Relaxed point defects in Ca2CuCd2P3 (P63/mmc)

Each is one defect in a periodic cell, named by the atoms that it adds and removes. Nearby atoms may have rearranged, and its site needn't be the most stable one. Unless it was free, the lattice is the bulk crystal's, which may come from another functional.

One P vacancy (Ca28Cd28Cu14P41, charge +3), relaxed in r2SCAN+rVV10:
111
Lattice="8.3315 7.2153 0 10.4144 -3.6076 0 2.0829 3.6076 -21.8042" pbc="T T T"
Cd 10.42 1.206 -20.812
Cd 4.169 4.808 -20.807
Cd 8.336 4.812 -20.805
Cd 12.508 4.815 -20.83
Cd 16.66 4.816 -20.829
Cd 10.416 8.42 -20.814
Cd 14.583 8.409 -20.83
P 14.583 6.012 -19.956
P 8.325 2.397 -19.941
P 12.501 2.412 -19.937
P 6.25 6.021 -19.937
P 10.428 6.009 -19.938
P 18.742 6.009 -19.944
P 12.507 9.612 -19.942
Ca 12.499 -0.006 -18.264
Ca 6.251 3.603 -18.256
Ca 10.415 3.605 -18.258
Ca 14.58 3.609 -18.256
Ca 8.334 7.213 -18.26
Ca 12.503 7.209 -18.255
Ca 16.663 7.209 -18.259
P 10.413 1.195 -16.358
Cu 4.162 2.404 -16.353
Cu 8.337 2.391 -16.353
Cu 12.498 2.391 -16.359
P 4.164 4.807 -16.358
P 8.33 4.804 -16.353
P 12.494 4.806 -16.351
Cu 6.253 6.015 -16.353
Cu 10.412 6.02 -16.355
Cu 18.748 6.009 -16.354
P 10.411 8.417 -16.352
P 6.245 1.197 -16.349
P 16.662 4.806 -16.348
Cu 14.591 6.008 -16.347
Ca 10.42 3.604 -14.451
Ca 8.335 -0.003 -14.445
Ca 12.499 0.002 -14.447
Ca 6.253 3.604 -14.449
Ca 14.577 3.601 -14.449
Ca 8.333 7.211 -14.444
Ca 12.498 7.212 -14.447
P 4.168 2.414 -12.767
P 8.346 2.404 -12.768
P 6.244 6.01 -12.765
P 10.425 6.006 -12.763
P 14.575 6.006 -12.764
P 18.751 6.021 -12.767
P 12.501 2.406 -12.748
Cd 6.255 1.206 -11.899
Cd 10.426 1.209 -11.875
Cd 14.578 1.21 -11.874
Cd 8.333 4.816 -11.894
Cd 12.501 4.805 -11.874
Cd 16.669 4.814 -11.895
Cd 10.419 8.417 -11.896
Cd 10.416 -1.178 -9.986
Cd 4.162 2.435 -9.992
Cd 8.357 2.396 -9.989
Cd 6.224 6.002 -9.981
Cd 10.438 5.994 -9.981
Cd 14.556 5.992 -9.986
Cd 12.498 2.408 -9.948
P 2.082 1.204 -9.088
P 6.249 1.205 -9.1
P 8.33 4.817 -9.087
P 16.67 4.813 -9.085
P 10.426 1.214 -8.987
P 14.568 1.212 -8.982
P 12.498 4.798 -8.971
Ca 8.283 -0.011 -7.458
Ca 4.175 0.065 -7.462
Ca 6.294 3.586 -7.452
Ca 12.496 -0.08 -7.413
Ca 10.332 3.659 -7.404
Ca 14.667 3.66 -7.401
Ca 8.339 7.223 -7.428
P 10.446 -1.229 -5.453
Cu 2.101 1.19 -5.452
Cu 6.268 1.2 -5.452
P 8.308 2.438 -5.45
P 16.675 2.461 -5.453
Cu 8.295 4.848 -5.452
Cu 16.71 4.848 -5.453
Cu 12.493 5.195 -5.453
P 10.36 6.005 -5.45
P 14.62 6.014 -5.452
Cu 10.093 1.02 -5.445
Cu 14.89 1.038 -5.449
P 4.162 2.377 -5.45
Ca 12.494 -0.083 -3.487
Ca 10.331 3.656 -3.498
Ca 14.669 3.659 -3.5
Ca 8.334 7.223 -3.474
Ca 8.277 -0.018 -3.442
Ca 4.176 0.061 -3.44
Ca 6.293 3.584 -3.448
P 10.423 1.209 -1.917
P 14.566 1.208 -1.918
P 12.497 4.794 -1.927
P 8.334 -2.406 -1.815
P 2.081 1.199 -1.813
P 6.246 1.202 -1.8
P 8.329 4.813 -1.816
Cd 12.495 2.402 -0.953
Cd 6.223 -1.227 -0.913
Cd 10.414 -1.181 -0.916
Cd 4.16 2.432 -0.907
Cd 8.355 2.391 -0.912
Cd 16.636 2.391 -0.923
Cd 10.436 5.989 -0.921

One P vacancy (Ca28Cd28Cu14P41, charge -3), relaxed in r2SCAN+rVV10:
111
Lattice="8.3315 7.2153 0 10.4144 -3.6076 0 2.0829 3.6076 -21.8042" pbc="T T T"
Cd 10.368 8.512 -20.859
Cd 12.336 4.618 -20.765
Cd 3.873 4.757 -20.796
Cd 8.273 4.755 -20.814
Cd 16.733 4.832 -20.789
Cd 14.775 8.393 -20.813
P 8.647 2.333 -20.037
P 14.515 5.939 -20.012
P 6.121 5.967 -20.013
P 10.32 6.12 -19.994
P 18.76 6.234 -20.016
P 12.613 9.505 -19.997
Cd 11.894 2.086 -19.851
Ca 14.456 3.531 -18.374
Ca 8.265 7.266 -18.353
Ca 6.252 3.556 -18.336
Ca 12.477 7.155 -18.34
Ca 16.69 7.231 -18.322
Ca 2.159 3.34 -18.231
Ca 10.229 3.812 -18.198
Cu 12.34 2.288 -16.833
P 6.216 1.17 -16.364
P 4.131 4.759 -16.367
P 16.602 4.775 -16.388
Cu 6.178 5.976 -16.426
Cu 14.538 5.967 -16.424
Cu 18.675 5.967 -16.356
P 10.322 1.15 -16.26
Cu 4.152 2.333 -16.331
Cu 8.271 2.36 -16.338
P 8.262 4.819 -16.335
P 12.444 4.802 -16.346
Cu 10.356 6.029 -16.308
P 10.371 8.384 -16.312
Ca 14.475 3.545 -14.557
Ca 12.447 0.046 -14.518
Ca 10.434 3.535 -14.513
Ca 6.204 3.597 -14.485
Ca 8.257 7.194 -14.48
Ca 12.482 7.174 -14.477
Ca 16.611 7.175 -14.477
P 4.132 2.389 -12.785
P 8.295 2.394 -12.778
P 6.201 5.997 -12.777
P 10.381 5.985 -12.788
P 14.545 5.984 -12.77
P 18.716 5.993 -12.77
P 12.469 2.389 -12.74
Cd 6.219 1.189 -11.875
Cd 10.375 1.19 -11.874
Cd 14.553 1.182 -11.859
Cd 8.299 4.802 -11.881
Cd 12.464 4.801 -11.861
Cd 16.631 4.794 -11.875
Cd 10.391 8.397 -11.889
Cd 10.404 -1.214 -9.957
Cd 8.31 2.403 -9.95
Cd 4.153 2.392 -9.948
Cd 12.483 2.397 -9.926
Cd 6.233 6.003 -9.948
Cd 10.396 6.002 -9.949
Cd 14.565 6.005 -9.946
P 2.072 1.197 -9.056
P 10.395 1.196 -9.056
P 16.654 4.808 -9.058
P 6.24 1.196 -9.045
P 14.571 1.195 -9.042
P 8.32 4.811 -9.045
P 12.485 4.809 -9.042
Ca 4.156 0.015 -7.326
Ca 8.341 -0.019 -7.306
Ca 12.483 -0.001 -7.318
Ca 6.249 3.616 -7.333
Ca 10.41 3.6 -7.326
Ca 14.608 3.628 -7.312
Ca 8.316 7.246 -7.309
P 10.432 -1.19 -5.504
P 4.179 2.415 -5.474
P 8.328 2.422 -5.481
P 12.508 2.414 -5.482
P 16.665 2.392 -5.483
Cu 12.506 4.833 -5.453
P 10.423 6.007 -5.484
P 14.569 6.027 -5.489
Cu 2.114 1.223 -5.387
Cu 6.252 1.239 -5.449
Cu 10.434 1.234 -5.381
Cu 14.595 1.213 -5.445
Cu 8.343 4.831 -5.449
Cu 16.683 4.831 -5.278
Ca 4.225 -0.008 -3.496
Ca 12.521 0.02 -3.505
Ca 8.323 0.076 -3.54
Ca 6.256 3.635 -3.468
Ca 14.564 3.59 -3.515
Ca 10.438 3.664 -3.494
Ca 8.395 7.196 -3.543
P 8.396 -2.37 -2.177
P 2.103 1.205 -1.993
P 10.408 1.215 -2.002
P 6.255 1.194 -1.82
P 14.616 1.231 -1.806
P 12.581 4.814 -1.818
P 8.328 4.856 -1.834
Cd 10.483 6.039 -0.956
Cd 6.505 -1.292 -0.885
Cd 10.35 -1.239 -0.879
Cd 4.106 2.383 -0.939
Cd 8.37 2.416 -0.949
Cd 12.428 2.356 -0.936
Cd 16.665 2.671 -0.867

One P vacancy (Ca28Cd28Cu14P41, charge +1), relaxed in r2SCAN+rVV10:
111
Lattice="8.3315 7.2153 0 10.4144 -3.6076 0 2.0829 3.6076 -21.8042" pbc="T T T"
Cd 8.265 4.794 -20.856
Cd 16.684 4.86 -20.866
Cd 10.442 8.391 -20.855
Cd 14.594 8.397 -20.855
Cd 10.676 1.348 -20.83
Cd 12.474 4.525 -20.829
Cd 3.931 4.947 -20.844
P 8.425 2.36 -19.979
P 10.419 5.931 -19.97
P 14.513 5.943 -19.969
P 6.149 6.035 -19.983
P 18.795 6.095 -19.974
P 12.501 9.706 -19.972
Ca 6.251 3.614 -18.266
Ca 8.332 7.22 -18.267
Ca 12.488 7.206 -18.269
Ca 16.672 7.211 -18.266
Ca 12.51 -0.094 -18.18
Ca 10.321 3.656 -18.18
Ca 14.662 3.662 -18.181
P 6.251 1.206 -16.37
P 10.43 1.21 -16.395
Cu 12.487 2.388 -16.399
P 4.156 4.821 -16.395
P 8.323 4.819 -16.356
P 12.495 4.802 -16.394
P 16.675 4.819 -16.357
P 10.418 8.415 -16.359
Cu 4.171 2.392 -16.342
Cu 8.321 2.38 -16.34
Cu 6.246 5.999 -16.338
Cu 10.403 6.018 -16.332
Cu 14.577 6.015 -16.343
Cu 18.736 6.001 -16.337
Ca 8.325 -0.004 -14.435
Ca 12.497 0 -14.427
Ca 6.248 3.597 -14.437
Ca 10.416 3.598 -14.431
Ca 14.569 3.6 -14.431
Ca 8.327 7.209 -14.427
Ca 12.5 7.212 -14.437
P 4.166 2.404 -12.775
P 8.331 2.405 -12.775
P 12.495 2.403 -12.764
P 6.244 6.01 -12.775
P 10.417 6.01 -12.776
P 14.577 6.01 -12.775
P 18.744 6.014 -12.774
Cd 6.25 1.204 -11.854
Cd 14.581 1.203 -11.851
Cd 8.332 4.813 -11.857
Cd 12.498 4.812 -11.85
Cd 16.661 4.812 -11.856
Cd 10.415 8.419 -11.857
Cd 10.412 1.205 -11.849
Cd 10.411 -1.203 -9.939
Cd 4.164 2.405 -9.94
Cd 8.329 2.405 -9.938
Cd 12.495 2.403 -9.935
Cd 6.245 6.011 -9.94
Cd 10.413 6.01 -9.94
Cd 14.575 6.01 -9.938
P 2.082 1.204 -9.052
P 6.248 1.204 -9.05
P 8.33 4.813 -9.05
P 16.661 4.813 -9.05
P 10.412 1.204 -9.045
P 14.58 1.204 -9.045
P 12.495 4.81 -9.043
Ca 8.331 0.006 -7.352
Ca 12.498 0.006 -7.354
Ca 6.251 3.614 -7.352
Ca 10.412 3.612 -7.353
Ca 14.582 3.614 -7.352
Ca 8.331 7.224 -7.356
Ca 12.497 7.224 -7.355
P 10.412 -1.204 -5.464
Cu 2.09 1.214 -5.453
Cu 6.244 1.219 -5.453
Cu 10.427 1.213 -5.454
Cu 14.589 1.214 -5.451
P 8.328 2.402 -5.45
P 16.662 2.401 -5.451
Cu 8.34 4.83 -5.453
Cu 12.499 4.831 -5.456
P 14.576 6.01 -5.45
P 4.159 2.403 -5.448
P 12.495 2.406 -5.448
Cu 16.675 4.818 -5.45
P 10.411 6.011 -5.449
Ca 4.168 0.001 -3.556
Ca 8.329 0.006 -3.568
Ca 12.494 0.008 -3.563
Ca 10.412 3.615 -3.555
Ca 14.577 3.612 -3.559
Ca 8.334 7.218 -3.565
Ca 6.253 3.613 -3.548
P 8.354 -2.396 -1.869
P 2.061 1.215 -1.854
P 14.581 1.215 -1.855
P 6.236 1.195 -1.849
P 10.402 1.182 -1.845
P 8.339 4.807 -1.84
P 12.5 4.806 -1.841
Cd 6.272 -1.227 -0.967
Cd 10.409 -1.207 -0.95
Cd 4.144 2.407 -0.975
Cd 8.326 2.389 -0.96
Cd 12.469 2.387 -0.966
Cd 16.668 2.425 -0.969
Cd 10.425 6.029 -0.962

One P vacancy (Ca28Cd28Cu14P41, charge -1), relaxed in r2SCAN+rVV10:
111
Lattice="8.3315 7.2153 0 10.4144 -3.6076 0 2.0829 3.6076 -21.8042" pbc="T T T"
Cd 12.363 4.444 -20.862
Cd 8.26 4.768 -20.831
Cd 16.678 4.806 -20.825
Cd 14.686 8.342 -20.833
Cd 10.426 8.408 -20.827
Cd 11.124 1.529 -20.591
Cd 14.049 1.313 -20.54
P 8.571 2.31 -20.016
P 6.073 5.947 -19.998
P 14.463 5.876 -20.038
P 10.393 5.967 -20
P 18.767 6.102 -19.995
P 12.58 9.565 -19.955
Ca 6.264 3.554 -18.308
Ca 12.496 7.147 -18.335
Ca 8.306 7.194 -18.323
Ca 16.675 7.173 -18.312
Ca 12.53 -0.183 -18.185
Ca 10.35 3.642 -18.206
Ca 14.611 3.592 -18.235
P 6.259 1.159 -16.373
P 10.419 1.166 -16.363
Cu 4.179 2.329 -16.354
Cu 8.323 2.343 -16.361
Cu 12.49 2.326 -16.422
P 8.321 4.785 -16.369
P 12.495 4.754 -16.391
P 16.658 4.779 -16.374
Cu 6.238 5.962 -16.368
Cu 10.4 5.976 -16.356
Cu 14.568 5.967 -16.367
P 4.174 4.76 -16.348
Cu 18.723 5.955 -16.347
P 10.413 8.361 -16.341
Ca 12.5 -0.028 -14.453
Ca 6.243 3.572 -14.462
Ca 10.42 3.564 -14.457
Ca 14.569 3.561 -14.461
Ca 8.322 7.18 -14.458
Ca 12.498 7.179 -14.465
Ca 16.655 7.183 -14.461
P 4.165 2.384 -12.776
P 8.326 2.39 -12.78
P 12.498 2.386 -12.765
P 6.246 5.992 -12.774
P 10.414 5.992 -12.784
P 14.574 5.991 -12.783
P 18.743 5.994 -12.781
Cd 6.248 1.186 -11.858
Cd 10.409 1.19 -11.864
Cd 14.583 1.186 -11.852
Cd 8.334 4.8 -11.857
Cd 12.495 4.801 -11.852
Cd 16.659 4.798 -11.859
Cd 10.414 8.403 -11.861
Cd 10.41 -1.2 -9.944
Cd 4.164 2.411 -9.935
Cd 8.321 2.416 -9.941
Cd 12.496 2.413 -9.936
Cd 6.243 6.017 -9.934
Cd 10.41 6.019 -9.932
Cd 14.573 6.017 -9.932
P 2.081 1.219 -9.053
P 10.408 1.214 -9.072
P 16.66 4.825 -9.056
P 6.249 1.211 -9.05
P 14.575 1.213 -9.046
P 8.331 4.824 -9.048
P 12.491 4.822 -9.044
Ca 4.163 0.032 -7.338
Ca 8.358 0.035 -7.314
Ca 12.463 0.048 -7.314
Ca 6.248 3.634 -7.342
Ca 10.413 3.595 -7.318
Ca 14.589 3.638 -7.332
Ca 8.326 7.256 -7.335
P 10.416 -1.178 -5.487
Cu 14.603 1.242 -5.451
Cu 6.236 1.259 -5.455
P 4.164 2.431 -5.459
P 8.304 2.448 -5.488
P 12.517 2.447 -5.485
P 16.664 2.427 -5.466
Cu 8.331 4.857 -5.464
Cu 12.506 4.864 -5.457
P 10.412 6.047 -5.473
P 14.564 6.044 -5.468
Cu 2.092 1.243 -5.44
Cu 16.675 4.843 -5.41
Cu 10.424 1.272 -5.254
Ca 8.248 0.031 -3.58
Ca 12.564 0.016 -3.556
Ca 4.157 0.043 -3.492
Ca 14.57 3.636 -3.516
Ca 6.255 3.653 -3.487
Ca 10.415 3.778 -3.543
Ca 8.347 7.247 -3.529
P 10.392 1.31 -2.269
P 8.375 -2.358 -1.956
P 6.231 1.224 -1.811
P 14.58 1.245 -1.812
P 2.021 1.257 -1.818
P 12.516 4.845 -1.805
P 8.33 4.863 -1.803
Cd 10.378 -0.995 -1.109
Cd 8.404 2.392 -1.006
Cd 12.366 2.356 -1.002
Cd 6.356 -1.238 -0.925
Cd 4.092 2.403 -0.916
Cd 16.655 2.543 -0.897
Cd 10.44 6.1 -0.869

P in place of one Cd atom (Ca28Cd27Cu14P43, charge +1), relaxed in r2SCAN+rVV10:
112
Lattice="8.3315 7.2153 0 10.4144 -3.6076 0 2.0829 3.6076 -21.8042" pbc="T T T"
Cd 10.427 1.24 -20.818
Cd 4.195 4.79 -20.811
Cd 8.34 4.808 -20.828
Cd 10.384 8.419 -20.816
Cd 12.628 4.882 -20.718
Cd 16.543 4.884 -20.725
Cd 14.573 8.287 -20.735
P 8.311 2.398 -19.962
P 12.519 2.424 -19.972
P 6.264 6.037 -19.965
P 10.44 5.998 -19.973
P 18.721 6.026 -19.974
P 12.496 9.598 -19.958
P 14.584 6.021 -19.576
Ca 12.494 -0.005 -18.238
Ca 14.585 3.543 -18.186
Ca 6.249 3.6 -18.231
Ca 10.414 3.605 -18.232
Ca 8.333 7.213 -18.232
Ca 12.445 7.237 -18.18
Ca 16.711 7.244 -18.181
Cu 14.576 5.99 -16.454
P 8.335 4.811 -16.353
P 6.249 1.22 -16.325
P 10.42 1.206 -16.342
Cu 4.149 2.397 -16.327
Cu 8.326 2.397 -16.32
Cu 12.482 2.378 -16.329
P 4.167 4.804 -16.341
P 12.481 4.798 -16.324
P 16.682 4.798 -16.325
Cu 6.25 5.99 -16.324
Cu 10.394 6.001 -16.319
Cu 18.741 5.997 -16.32
P 10.408 8.424 -16.341
Ca 14.577 3.628 -14.452
Ca 12.523 7.193 -14.452
Ca 16.632 7.194 -14.451
Ca 12.496 -0.006 -14.436
Ca 6.247 3.598 -14.437
Ca 10.416 3.604 -14.437
Ca 8.326 7.207 -14.435
P 4.166 2.4 -12.763
P 8.332 2.403 -12.765
P 12.5 2.404 -12.765
P 6.246 6.011 -12.764
P 10.417 6.014 -12.765
P 18.742 6.013 -12.766
P 14.579 6.011 -12.741
Cd 6.252 1.209 -11.866
Cd 10.416 1.206 -11.875
Cd 14.582 1.203 -11.874
Cd 8.334 4.813 -11.874
Cd 12.495 4.81 -11.867
Cd 16.666 4.81 -11.867
Cd 10.414 8.421 -11.875
Cd 10.414 -1.202 -9.964
Cd 4.165 2.405 -9.962
Cd 8.331 2.406 -9.963
Cd 12.497 2.404 -9.964
Cd 6.247 6.012 -9.964
Cd 10.414 6.015 -9.964
Cd 14.579 6.013 -9.954
P 10.415 1.207 -9.051
P 14.581 1.206 -9.05
P 8.333 4.814 -9.051
P 2.083 1.207 -9.046
P 6.25 1.208 -9.041
P 12.495 4.81 -9.047
P 16.665 4.812 -9.045
Ca 8.339 0.008 -7.396
Ca 12.499 0.015 -7.398
Ca 6.253 3.625 -7.397
Ca 10.416 3.614 -7.395
Ca 14.581 3.614 -7.395
Ca 8.334 7.222 -7.392
Ca 12.496 7.219 -7.4
P 10.413 -1.204 -5.466
Cu 2.09 1.21 -5.502
Cu 6.247 1.217 -5.514
Cu 10.425 1.211 -5.492
Cu 14.587 1.22 -5.491
P 4.167 2.401 -5.468
P 8.324 2.404 -5.468
P 12.493 2.408 -5.475
P 16.662 2.404 -5.459
Cu 8.339 4.841 -5.493
Cu 12.5 4.832 -5.496
Cu 16.686 4.824 -5.493
P 10.414 6.016 -5.463
P 14.579 6.016 -5.465
Ca 4.176 0.013 -3.61
Ca 8.32 0.009 -3.616
Ca 12.508 -0.044 -3.649
Ca 6.249 3.597 -3.614
Ca 10.375 3.634 -3.637
Ca 14.606 3.644 -3.635
Ca 8.335 7.221 -3.56
P 8.359 -2.337 -1.87
P 10.635 1.307 -1.876
P 14.359 1.332 -1.857
P 8.251 4.803 -1.861
P 2.141 1.144 -1.848
P 6.259 1.201 -1.841
P 12.472 4.556 -1.816
P 12.481 2.359 -1.137
Cd 6.203 -1.253 -0.925
Cd 10.488 -1.185 -0.926
Cd 8.396 2.392 -0.922
Cd 4.161 2.46 -0.922
Cd 16.59 2.457 -0.924
Cd 10.394 5.93 -0.921
